Relaxed structures from a DFT study of these cases:
- bis(cyclopentadienyl)ruthenium adsorbed on a full inhibitor layer of ethanol (bound by EtOH → C2H5O* + ½ H2; 6.7 per nm²) on bare TiN(100)
- the reaction RuCp2 → C10H9Ru* + H* (by C-H scission, on the surface's metal atoms; RuCp2 = bis(cyclopentadienyl)ruthenium) at a full inhibitor layer of ethanol (bound by EtOH → C2H5O* + ½ H2; 6.7 per nm²) on bare TiN(100)
- the reaction RuCp2 → C10H9Ru* + H* (by C-H scission, with the H going to the surface's N; RuCp2 = bis(cyclopentadienyl)ruthenium) at a full inhibitor layer of ethanol (bound by EtOH → C2H5O* + ½ H2; 6.7 per nm²) on bare TiN(100)
- the reaction [C2H5O]* + RuCp2 → C5H5* + [C2H5O]Ru(C5H5) (RuCp2 = bis(cyclopentadienyl)ruthenium) at a full inhibitor layer of ethanol (bound by EtOH → C2H5O* + ½ H2; 6.7 per nm²) on bare TiN(100)
- bis(cyclopentadienyl)ruthenium adsorbed on a full inhibitor layer of ethanol (bound by EtOH → C2H5O* + ½ H2; 6.7 per nm²), less one molecule per cell, on bare TiN(100)
- the reaction RuCp2 → C10H9Ru* + H* (by C-H scission, with the H going to the surface's N; RuCp2 = bis(cyclopentadienyl)ruthenium) at a full inhibitor layer of ethanol (bound by EtOH → C2H5O* + ½ H2; 6.7 per nm²), less one molecule per cell, on bare TiN(100)
- the reaction [C2H5O]* + RuCp2 → C5H5* + [C2H5O]Ru(C5H5) (RuCp2 = bis(cyclopentadienyl)ruthenium) at a full inhibitor layer of ethanol (bound by EtOH → C2H5O* + ½ H2; 6.7 per nm²), less one molecule per cell, on bare TiN(100)

They can include metastable forms and reference structures, such as a clean host or a free molecule. Learned potentials proposed many of the starting structures, and made any amorphous part.

A slab (C32H65N80O11RuTi80), relaxed in r2SCAN+rVV10 with the first 80 atoms held:
269
Lattice="13.3585 0 0 0 13.3585 0 0 0 27.5" pbc="T T F"
N 0 0 6
N 6.679 0 6
Ti 4.676 0.668 6
Ti 11.355 0.668 6
N 2.672 1.336 6
N 9.351 1.336 6
Ti 0.668 2.004 6
Ti 7.347 2.004 6
N 5.343 2.672 6
N 12.023 2.672 6
Ti 3.34 3.34 6
Ti 10.019 3.34 6
N 1.336 4.008 6
N 8.015 4.008 6
Ti 6.011 4.676 6
Ti 12.691 4.676 6
N 4.008 5.343 6
N 10.687 5.343 6
Ti 2.004 6.011 6
Ti 8.683 6.011 6
N 0 6.679 6
N 6.679 6.679 6
Ti 4.676 7.347 6
Ti 11.355 7.347 6
N 2.672 8.015 6
N 9.351 8.015 6
Ti 0.668 8.683 6
Ti 7.347 8.683 6
N 5.343 9.351 6
N 12.023 9.351 6
Ti 3.34 10.019 6
Ti 10.019 10.019 6
N 1.336 10.687 6
N 8.015 10.687 6
Ti 6.011 11.355 6
Ti 12.691 11.355 6
N 4.008 12.023 6
N 10.687 12.023 6
Ti 2.004 12.691 6
Ti 8.683 12.691 6
Ti 0 0 8.112
Ti 6.679 0 8.112
N 4.676 0.668 8.112
N 11.355 0.668 8.112
Ti 2.672 1.336 8.112
Ti 9.351 1.336 8.112
N 0.668 2.004 8.112
N 7.347 2.004 8.112
Ti 5.343 2.672 8.112
Ti 12.023 2.672 8.112
N 3.34 3.34 8.112
N 10.019 3.34 8.112
Ti 1.336 4.008 8.112
Ti 8.015 4.008 8.112
N 6.011 4.676 8.112
N 12.691 4.676 8.112
Ti 4.008 5.343 8.112
Ti 10.687 5.343 8.112
N 2.004 6.011 8.112
N 8.683 6.011 8.112
Ti 0 6.679 8.112
Ti 6.679 6.679 8.112
N 4.676 7.347 8.112
N 11.355 7.347 8.112
Ti 2.672 8.015 8.112
Ti 9.351 8.015 8.112
N 0.668 8.683 8.112
N 7.347 8.683 8.112
Ti 5.343 9.351 8.112
Ti 12.023 9.351 8.112
N 3.34 10.019 8.112
N 10.019 10.019 8.112
Ti 1.336 10.687 8.112
Ti 8.015 10.687 8.112
N 6.011 11.355 8.112
N 12.691 11.355 8.112
Ti 4.008 12.023 8.112
Ti 10.687 12.023 8.112
N 2.004 12.691 8.112
N 8.683 12.691 8.112
Ti 4.675 0.639 10.223
Ti 11.363 0.71 10.216
N 9.35 1.332 10.242
Ti 0.672 2.005 10.222
Ti 7.352 2.008 10.228
N 5.347 2.674 10.246
Ti 3.342 3.334 10.225
Ti 10.024 3.366 10.225
N 1.333 4.021 10.238
Ti 12.651 4.639 10.216
Ti 6.017 4.713 10.223
Ti 2.042 6.04 10.218
Ti 8.676 5.978 10.227
N 0.003 6.667 10.237
Ti 4.668 7.319 10.223
Ti 11.354 7.362 10.221
N 9.346 8.005 10.235
Ti 0.665 8.688 10.224
Ti 7.346 8.681 10.223
N 5.341 9.351 10.245
Ti 3.331 10.01 10.226
Ti 10.02 10.018 10.221
N 1.339 10.699 10.233
Ti 12.683 11.312 10.219
Ti 6.014 11.385 10.222
N 10.684 12.033 10.237
Ti 2.039 12.72 10.217
Ti 8.644 12.658 10.209
N 0.003 13.348 10.236
N 6.677 0.006 10.265
N 2.677 1.342 10.258
N 12.021 2.669 10.264
N 8.013 4.002 10.264
N 4.01 5.338 10.267
N 10.684 5.351 10.266
N 6.681 6.685 10.264
N 2.673 8.021 10.259
N 12.02 9.346 10.256
N 8.011 10.678 10.259
N 4.009 12.016 10.268
Ti 13.354 0.02 12.207
Ti 9.358 1.333 12.214
Ti 5.345 2.669 12.213
Ti 1.331 3.995 12.215
Ti 13.354 6.702 12.205
Ti 9.36 8.026 12.215
Ti 5.34 9.351 12.213
Ti 1.318 10.677 12.221
Ti 10.693 12.005 12.209
N 4.675 0.682 12.315
N 11.35 0.65 12.344
N 0.667 2.002 12.3
N 7.35 2 12.302
N 3.338 3.336 12.309
N 10.026 3.324 12.31
N 6.019 4.666 12.312
N 12.702 4.676 12.316
N 1.987 6.015 12.327
N 8.681 6.018 12.303
N 4.671 7.364 12.313
N 11.362 7.361 12.302
N 0.657 8.684 12.309
N 7.346 8.689 12.307
N 3.333 10.01 12.307
N 10.03 10.016 12.308
N 6.015 11.339 12.305
N 12.687 11.364 12.335
N 1.986 12.694 12.331
N 8.699 12.693 12.318
Ti 10.708 5.333 12.53
Ti 3.993 5.351 12.55
Ti 3.988 12.029 12.539
Ti 2.676 1.35 12.564
Ti 12.027 2.658 12.604
Ti 8.007 4.008 12.566
Ti 6.695 6.683 12.579
Ti 2.672 8.029 12.568
Ti 12.019 9.351 12.618
Ti 8.008 10.671 12.558
Ti 6.697 13.352 12.563
O 6.678 0.099 14.375
O 2.589 1.362 14.388
O 12.094 2.627 14.405
O 8.063 3.87 14.375
O 4.017 5.2 14.364
O 10.703 5.521 14.353
O 6.685 6.804 14.376
O 2.558 8.029 14.394
O 12.048 9.357 14.426
O 8.132 10.671 14.364
O 4.02 11.846 14.359
H 10.133 7.473 14.687
H 4.467 9.888 14.765
H 0.221 11.541 14.815
H 4.304 3.245 14.899
H 13.35 4.952 14.875
H 10.002 11.296 14.94
H 1.176 3.611 15.029
H 1.249 10.081 14.962
H 0.766 0.808 15.126
H 8.49 2.008 15.11
H 9.833 3.172 15.107
H 2.008 6.214 15.137
H 0.709 7.431 15.054
H 5.749 11.077 15.133
H 6.172 1.916 15.168
C 4.59 4.258 15.233
H 5.684 4.348 15.18
C 10.092 6.476 15.174
H 6.428 8.654 15.2
C 4.666 10.899 15.167
H 2.058 12.94 15.226
C 1.841 0.65 15.334
H 4.924 0.655 15.258
C 8.758 3.066 15.289
H 9.035 6.215 15.301
C 1.78 7.275 15.286
C 8.979 11.187 15.348
C 6 0.843 15.352
H 5.055 7.527 15.36
C 6.151 7.607 15.394
C 0.452 10.671 15.433
C 0.307 4.105 15.486
C 12.51 3.138 15.638
C 12.562 9.834 15.636
H 8.628 12.188 15.626
H 11.662 3.655 16.104
H 11.793 10.432 16.14
H 9.365 9.273 16.235
H 12.78 2.303 16.296
H 11.87 6.813 16.34
H 12.781 8.978 16.289
H 10.23 0.967 16.438
H 0.832 11.036 16.39
H 0.62 4.49 16.461
C 10.816 6.573 16.504
C 9.009 10.258 16.544
H 12.696 13.275 16.519
H 3.09 10.706 16.626
C 4.151 10.953 16.593
C 6.502 0.481 16.737
C 2.17 1.109 16.741
C 8.417 3.454 16.717
H 3.017 4.358 16.705
C 4.102 4.46 16.654
C 2.057 7.664 16.725
H 7.556 0.74 16.84
H 1.991 2.181 16.847
C 6.681 7.185 16.752
H 7.752 7.38 16.831
H 7.349 3.33 16.91
H 8.673 4.501 16.889
H 6.515 6.119 16.912
H 1.802 8.708 16.912
H 6.396 12.767 16.913
H 3.223 0.918 16.96
H 4.37 5.453 17.018
H 10.761 5.622 17.038
H 3.117 7.527 16.951
H 8.004 10.147 16.958
H 4.287 11.952 17.013
H 10.378 7.349 17.136
C 10.608 0.316 17.212
H 4.69 10.236 17.218
H 4.549 3.715 17.319
H 9.668 10.645 17.324
C 11.922 13.117 17.254
H 8.975 2.838 17.428
H 1.476 7.037 17.406
H 1.558 0.581 17.477
H 5.939 1.019 17.504
H 6.174 7.741 17.546
H 11.31 3.852 18.434
C 12.025 12.306 18.426
C 9.896 13.209 18.361
H 0.462 2.856 18.5
H 8.874 0.083 18.615
H 12.894 11.747 18.739
Ru 11.612 1.002 19.026
C 10.771 12.362 19.11
C 13.034 2.649 19.209
C 11.707 3.176 19.175
H 10.525 11.85 20.028
C 10.996 2.655 20.299
C 13.144 1.802 20.354
H 9.969 2.867 20.552
H 0.666 1.258 20.658
C 11.884 1.806 21.028
H 11.644 1.262 21.927

A slab (C32H65N80O11RuTi80), relaxed in r2SCAN+rVV10 with the first 80 atoms held:
269
Lattice="13.3585 0 0 0 13.3585 0 0 0 27.5" pbc="T T F"
N 0 0 6
N 6.679 0 6
Ti 4.676 0.668 6
Ti 11.355 0.668 6
N 2.672 1.336 6
N 9.351 1.336 6
Ti 0.668 2.004 6
Ti 7.347 2.004 6
N 5.343 2.672 6
N 12.023 2.672 6
Ti 3.34 3.34 6
Ti 10.019 3.34 6
N 1.336 4.008 6
N 8.015 4.008 6
Ti 6.011 4.676 6
Ti 12.691 4.676 6
N 4.008 5.343 6
N 10.687 5.343 6
Ti 2.004 6.011 6
Ti 8.683 6.011 6
N 0 6.679 6
N 6.679 6.679 6
Ti 4.676 7.347 6
Ti 11.355 7.347 6
N 2.672 8.015 6
N 9.351 8.015 6
Ti 0.668 8.683 6
Ti 7.347 8.683 6
N 5.343 9.351 6
N 12.023 9.351 6
Ti 3.34 10.019 6
Ti 10.019 10.019 6
N 1.336 10.687 6
N 8.015 10.687 6
Ti 6.011 11.355 6
Ti 12.691 11.355 6
N 4.008 12.023 6
N 10.687 12.023 6
Ti 2.004 12.691 6
Ti 8.683 12.691 6
Ti 0 0 8.112
Ti 6.679 0 8.112
N 4.676 0.668 8.112
N 11.355 0.668 8.112
Ti 2.672 1.336 8.112
Ti 9.351 1.336 8.112
N 0.668 2.004 8.112
N 7.347 2.004 8.112
Ti 5.343 2.672 8.112
Ti 12.023 2.672 8.112
N 3.34 3.34 8.112
N 10.019 3.34 8.112
Ti 1.336 4.008 8.112
Ti 8.015 4.008 8.112
N 6.011 4.676 8.112
N 12.691 4.676 8.112
Ti 4.008 5.343 8.112
Ti 10.687 5.343 8.112
N 2.004 6.011 8.112
N 8.683 6.011 8.112
Ti 0 6.679 8.112
Ti 6.679 6.679 8.112
N 4.676 7.347 8.112
N 11.355 7.347 8.112
Ti 2.672 8.015 8.112
Ti 9.351 8.015 8.112
N 0.668 8.683 8.112
N 7.347 8.683 8.112
Ti 5.343 9.351 8.112
Ti 12.023 9.351 8.112
N 3.34 10.019 8.112
N 10.019 10.019 8.112
Ti 1.336 10.687 8.112
Ti 8.015 10.687 8.112
N 6.011 11.355 8.112
N 12.691 11.355 8.112
Ti 4.008 12.023 8.112
Ti 10.687 12.023 8.112
N 2.004 12.691 8.112
N 8.683 12.691 8.112
Ti 4.675 0.638 10.223
Ti 11.364 0.711 10.216
N 9.35 1.332 10.242
Ti 0.672 2.005 10.223
Ti 7.352 2.008 10.228
N 5.347 2.674 10.245
Ti 3.341 3.334 10.225
Ti 10.024 3.367 10.225
N 1.333 4.021 10.238
Ti 12.651 4.639 10.217
Ti 6.018 4.714 10.223
Ti 2.043 6.04 10.22
Ti 8.676 5.978 10.228
N 0.003 6.667 10.237
Ti 4.668 7.318 10.223
Ti 11.354 7.362 10.222
N 9.346 8.006 10.234
Ti 0.666 8.687 10.224
Ti 7.346 8.681 10.224
N 5.341 9.351 10.245
Ti 3.331 10.011 10.227
Ti 10.021 10.019 10.222
N 1.338 10.699 10.233
Ti 12.682 11.312 10.22
Ti 6.014 11.385 10.222
N 10.684 12.033 10.237
Ti 2.04 12.72 10.218
Ti 8.643 12.657 10.211
N 0.003 13.348 10.236
N 6.677 0.006 10.265
N 2.677 1.343 10.259
N 12.021 2.67 10.265
N 8.013 4.002 10.264
N 4.01 5.338 10.268
N 10.684 5.351 10.266
N 6.682 6.685 10.264
N 2.673 8.021 10.259
N 12.02 9.346 10.257
N 8.01 10.678 10.259
N 4.009 12.016 10.268
Ti 13.353 0.02 12.207
Ti 9.359 1.332 12.213
Ti 5.345 2.669 12.212
Ti 1.331 3.994 12.215
Ti 13.354 6.702 12.204
Ti 9.36 8.027 12.214
Ti 5.34 9.35 12.212
Ti 1.318 10.677 12.222
Ti 10.694 12.004 12.209
N 4.676 0.682 12.315
N 11.35 0.651 12.343
N 0.668 2.002 12.301
N 7.35 2 12.3
N 3.338 3.335 12.309
N 10.026 3.324 12.311
N 6.019 4.665 12.312
N 12.701 4.677 12.314
N 1.987 6.015 12.329
N 8.681 6.018 12.303
N 4.672 7.364 12.313
N 11.362 7.362 12.301
N 0.657 8.684 12.308
N 7.345 8.69 12.307
N 3.334 10.01 12.308
N 10.03 10.016 12.308
N 6.015 11.338 12.307
N 12.687 11.364 12.334
N 1.986 12.695 12.332
N 8.699 12.693 12.318
Ti 10.707 5.335 12.53
Ti 3.99 12.028 12.542
Ti 2.676 1.347 12.564
Ti 12.026 2.66 12.602
Ti 8.008 4.007 12.565
Ti 3.993 5.351 12.55
Ti 6.695 6.681 12.575
Ti 2.672 8.028 12.568
Ti 12.02 9.35 12.617
Ti 8.008 10.673 12.558
Ti 6.696 13.354 12.564
O 6.682 0.102 14.374
O 2.594 1.362 14.388
O 12.094 2.633 14.404
O 8.061 3.87 14.375
O 4.017 5.2 14.365
O 10.703 5.526 14.353
O 6.686 6.805 14.374
O 2.564 8.033 14.394
O 12.051 9.356 14.425
O 8.14 10.673 14.365
O 4.016 11.853 14.362
H 10.153 7.482 14.694
H 0.027 4.946 14.84
H 4.426 9.896 14.805
H 0.222 11.542 14.807
H 4.3 3.248 14.912
H 10.025 11.281 14.913
H 1.196 3.591 15.001
H 1.255 10.084 14.957
H 0.768 0.836 15.137
H 8.518 2.019 15.12
H 9.835 3.213 15.13
H 0.724 7.437 15.077
H 5.734 11.065 15.142
H 6.172 1.909 15.187
C 4.594 4.261 15.236
H 5.688 4.347 15.173
H 2.025 6.223 15.157
C 10.09 6.482 15.172
H 6.419 8.671 15.159
C 4.647 10.909 15.186
H 2.043 12.949 15.23
H 4.937 0.637 15.285
C 1.842 0.662 15.339
C 8.76 3.084 15.299
H 9.027 6.234 15.278
C 1.797 7.284 15.3
H 5.054 7.537 15.347
C 9 11.209 15.328
C 6.013 0.833 15.365
C 6.149 7.626 15.376
C 0.456 10.673 15.426
C 0.336 4.102 15.457
C 12.527 3.152 15.628
C 12.568 9.834 15.633
H 8.671 12.227 15.57
H 11.69 3.687 16.094
H 11.8 10.432 16.14
H 12.79 2.321 16.294
H 12.791 8.979 16.286
H 9.36 9.325 16.29
H 10.239 1.023 16.446
H 0.66 4.494 16.426
H 11.851 6.779 16.375
H 0.835 11.042 16.382
C 10.79 6.559 16.516
H 12.676 13.267 16.485
C 9.018 10.326 16.559
C 4.144 11.004 16.613
C 6.537 0.465 16.74
C 2.185 1.117 16.744
C 8.394 3.468 16.722
H 3.035 4.384 16.724
C 4.121 4.476 16.661
C 6.688 7.239 16.741
C 2.09 7.687 16.732
H 3.075 10.793 16.657
H 7.59 0.734 16.831
H 2.039 2.194 16.844
H 7.758 7.438 16.809
H 7.33 3.309 16.908
H 8.613 4.524 16.89
H 6.525 6.176 16.929
H 1.841 8.734 16.91
H 6.446 12.749 16.908
H 3.232 0.896 16.966
H 4.401 5.468 17.016
H 10.703 5.608 17.045
H 3.15 7.546 16.95
H 8.011 10.245 16.977
H 4.315 12.003 17.018
H 10.353 7.341 17.142
C 10.615 0.368 17.218
H 4.662 10.279 17.247
C 11.914 13.135 17.237
H 4.568 3.73 17.324
H 9.681 10.735 17.323
H 8.967 2.875 17.441
H 1.511 7.07 17.425
H 1.555 0.611 17.481
H 5.979 0.991 17.52
H 6.184 7.813 17.523
H 0.491 2.906 18.39
C 12.021 12.331 18.414
C 9.915 13.287 18.385
H 11.34 3.902 18.467
H 8.903 0.188 18.656
H 12.88 11.749 18.711
Ru 11.671 1.041 19.011
C 13.102 2.69 19.137
C 10.783 12.423 19.123
C 11.775 3.216 19.178
H 10.542 11.922 20.048
C 13.274 1.832 20.265
C 11.126 2.683 20.333
H 0.813 1.288 20.517
H 10.114 2.893 20.645
C 12.052 1.827 21.005
H 11.862 1.276 21.913

A slab (C32H65N80O11RuTi80), relaxed in r2SCAN+rVV10 with the first 80 atoms held:
269
Lattice="13.3585 0 0 0 13.3585 0 0 0 27.5" pbc="T T F"
N 0 0 6
N 6.679 0 6
Ti 4.676 0.668 6
Ti 11.355 0.668 6
N 2.672 1.336 6
N 9.351 1.336 6
Ti 0.668 2.004 6
Ti 7.347 2.004 6
N 5.343 2.672 6
N 12.023 2.672 6
Ti 3.34 3.34 6
Ti 10.019 3.34 6
N 1.336 4.008 6
N 8.015 4.008 6
Ti 6.011 4.676 6
Ti 12.691 4.676 6
N 4.008 5.343 6
N 10.687 5.343 6
Ti 2.004 6.011 6
Ti 8.683 6.011 6
N 0 6.679 6
N 6.679 6.679 6
Ti 4.676 7.347 6
Ti 11.355 7.347 6
N 2.672 8.015 6
N 9.351 8.015 6
Ti 0.668 8.683 6
Ti 7.347 8.683 6
N 5.343 9.351 6
N 12.023 9.351 6
Ti 3.34 10.019 6
Ti 10.019 10.019 6
N 1.336 10.687 6
N 8.015 10.687 6
Ti 6.011 11.355 6
Ti 12.691 11.355 6
N 4.008 12.023 6
N 10.687 12.023 6
Ti 2.004 12.691 6
Ti 8.683 12.691 6
Ti 0 0 8.112
Ti 6.679 0 8.112
N 4.676 0.668 8.112
N 11.355 0.668 8.112
Ti 2.672 1.336 8.112
Ti 9.351 1.336 8.112
N 0.668 2.004 8.112
N 7.347 2.004 8.112
Ti 5.343 2.672 8.112
Ti 12.023 2.672 8.112
N 3.34 3.34 8.112
N 10.019 3.34 8.112
Ti 1.336 4.008 8.112
Ti 8.015 4.008 8.112
N 6.011 4.676 8.112
N 12.691 4.676 8.112
Ti 4.008 5.343 8.112
Ti 10.687 5.343 8.112
N 2.004 6.011 8.112
N 8.683 6.011 8.112
Ti 0 6.679 8.112
Ti 6.679 6.679 8.112
N 4.676 7.347 8.112
N 11.355 7.347 8.112
Ti 2.672 8.015 8.112
Ti 9.351 8.015 8.112
N 0.668 8.683 8.112
N 7.347 8.683 8.112
Ti 5.343 9.351 8.112
Ti 12.023 9.351 8.112
N 3.34 10.019 8.112
N 10.019 10.019 8.112
Ti 1.336 10.687 8.112
Ti 8.015 10.687 8.112
N 6.011 11.355 8.112
N 12.691 11.355 8.112
Ti 4.008 12.023 8.112
Ti 10.687 12.023 8.112
N 2.004 12.691 8.112
N 8.683 12.691 8.112
Ti 4.68 0.638 10.217
Ti 11.36 0.703 10.229
N 9.351 1.334 10.249
Ti 0.669 2.008 10.225
Ti 7.354 2.002 10.229
N 5.347 2.672 10.241
Ti 3.335 3.329 10.219
Ti 10.025 3.366 10.228
N 1.332 4.021 10.235
Ti 12.652 4.644 10.219
Ti 6.019 4.711 10.217
Ti 2.038 6.039 10.222
Ti 8.677 5.98 10.221
N 0.002 6.67 10.233
Ti 4.666 7.322 10.221
Ti 11.351 7.357 10.219
N 9.346 8.011 10.234
Ti 0.669 8.687 10.22
Ti 7.347 8.686 10.226
N 5.344 9.352 10.243
Ti 3.338 10.005 10.222
Ti 10.021 10.032 10.231
N 1.338 10.699 10.231
Ti 12.673 11.324 10.221
Ti 6.02 11.386 10.223
N 10.683 12.037 10.247
Ti 2.038 12.72 10.213
Ti 8.653 12.659 10.22
N 0.003 13.351 10.239
N 6.681 0.005 10.263
N 2.677 1.34 10.254
N 12.02 2.67 10.266
N 8.014 4 10.262
N 4.009 5.336 10.266
N 10.682 5.351 10.265
N 6.681 6.686 10.262
N 2.673 8.02 10.257
N 12.02 9.348 10.259
N 8.013 10.681 10.264
N 4.011 12.015 10.264
Ti 13.352 0.023 12.218
Ti 9.361 1.332 12.227
Ti 5.345 2.666 12.211
Ti 1.334 3.988 12.226
Ti 13.352 6.7 12.198
Ti 9.355 8.026 12.207
Ti 5.342 9.347 12.209
Ti 1.328 10.679 12.205
N 4.679 0.678 12.308
N 0.673 2.002 12.301
N 7.348 1.998 12.305
N 3.333 3.323 12.288
N 10.024 3.327 12.314
N 6.018 4.664 12.284
N 12.692 4.696 12.304
N 1.99 6.02 12.328
N 8.677 6.024 12.307
N 4.67 7.358 12.309
N 11.355 7.356 12.301
N 0.663 8.686 12.318
N 7.346 8.685 12.307
N 3.334 10.005 12.304
N 10.028 10.014 12.326
N 6.015 11.339 12.307
N 12.701 11.369 12.328
Ti 10.7 12.013 12.258
N 1.99 12.691 12.316
N 8.688 12.692 12.331
N 11.356 0.672 12.355
Ti 2.687 1.341 12.539
Ti 8.001 4.008 12.54
Ti 3.991 5.341 12.503
Ti 3.992 12.024 12.529
Ti 12.028 2.678 12.596
Ti 10.693 5.352 12.562
Ti 6.685 6.679 12.562
Ti 2.672 8.02 12.604
Ti 12.023 9.35 12.567
Ti 8.008 10.681 12.58
Ti 6.694 13.355 12.578
O 4.043 5.068 14.322
O 3.971 11.864 14.342
O 6.666 0.065 14.391
O 2.63 1.324 14.377
O 12.203 2.802 14.395
O 7.996 3.892 14.352
H 0.855 4.81 14.386
O 10.632 5.493 14.378
O 6.623 6.749 14.368
O 2.645 8.01 14.421
O 12.09 9.358 14.379
O 8.055 10.533 14.392
H 4.534 3.098 14.584
H 10.636 11.052 14.694
H 0.74 0.824 14.945
H 1.469 3.181 14.857
H 4.264 9.921 14.915
H 8.415 2.014 15.044
H 5.791 4.289 15.032
H 8.099 8.586 15.022
C 0.823 4.017 15.143
C 4.713 4.085 15.058
H 0.63 9.138 15.103
C 10.809 12.017 15.149
H 1.955 12.883 15.064
C 1.78 0.597 15.223
H 8.839 6.087 15.152
H 10.137 7.301 15.187
C 4.509 10.944 15.25
H 13.045 12.125 15.201
H 4.892 0.513 15.296
H 6.101 1.803 15.293
C 8.583 3.07 15.316
H 9.669 3.238 15.308
C 9.911 6.233 15.331
H 4.834 7.044 15.282
H 5.932 8.429 15.308
C 8.444 9.579 15.345
H 5.602 11.055 15.253
C 5.962 0.72 15.413
C 12.753 3.583 15.416
C 5.88 7.333 15.402
H 9.542 9.542 15.399
H 2.784 6.271 15.47
H 1.189 7.016 15.457
C 2.262 7.229 15.525
C 12.965 9.285 15.47
C 12.094 12.567 15.455
H 8.749 12.777 15.526
H 12.123 4.463 15.554
C 9.813 12.914 15.645
H 12.503 7.221 15.818
H 1.253 4.475 16.036
H 12.927 10.229 16.025
C 11.891 0.443 16.135
C 10.488 0.657 16.253
H 12.725 3.01 16.353
C 12.53 8.158 16.377
H 12.661 1.093 16.507
H 3.165 3.687 16.507
C 4.206 3.999 16.486
H 2.847 11.029 16.619
C 3.931 11.162 16.635
C 2.007 0.94 16.685
H 10.029 1.504 16.733
H 6.948 3.045 16.736
C 7.99 3.353 16.688
H 11.522 8.355 16.743
H 6.794 9.907 16.707
C 7.884 9.933 16.709
C 6.454 0.291 16.784
C 10.267 5.827 16.753
C 6.409 6.9 16.755
C 2.575 7.925 16.834
H 3.066 0.843 16.932
H 1.698 1.962 16.912
H 8.036 4.419 16.899
H 10.111 4.76 16.902
H 6.324 5.819 16.865
H 7.459 7.17 16.864
H 3.643 8.13 16.911
H 2.045 8.874 16.923
H 6.394 12.566 16.888
H 7.49 0.59 16.95
H 4.295 4.965 16.987
H 11.304 6.048 16.997
H 8.217 10.932 16.986
H 4.146 12.171 16.987
H 4.785 3.266 17.053
H 13.197 8.04 17.234
H 1.441 0.256 17.323
H 4.352 10.45 17.349
Ru 11.049 12.228 17.34
H 8.532 2.826 17.478
H 9.632 6.366 17.463
H 8.238 9.23 17.466
H 5.841 0.749 17.565
H 5.847 7.377 17.561
H 2.287 7.286 17.674
H 10.396 9.489 18.231
H 12.965 10.285 18.431
C 10.736 10.448 18.587
C 12.096 10.868 18.696
H 8.829 11.497 19.119
C 9.906 11.508 19.06
C 12.107 12.19 19.237
H 12.984 12.785 19.439
C 10.753 12.585 19.461
H 10.428 0.174 19.862
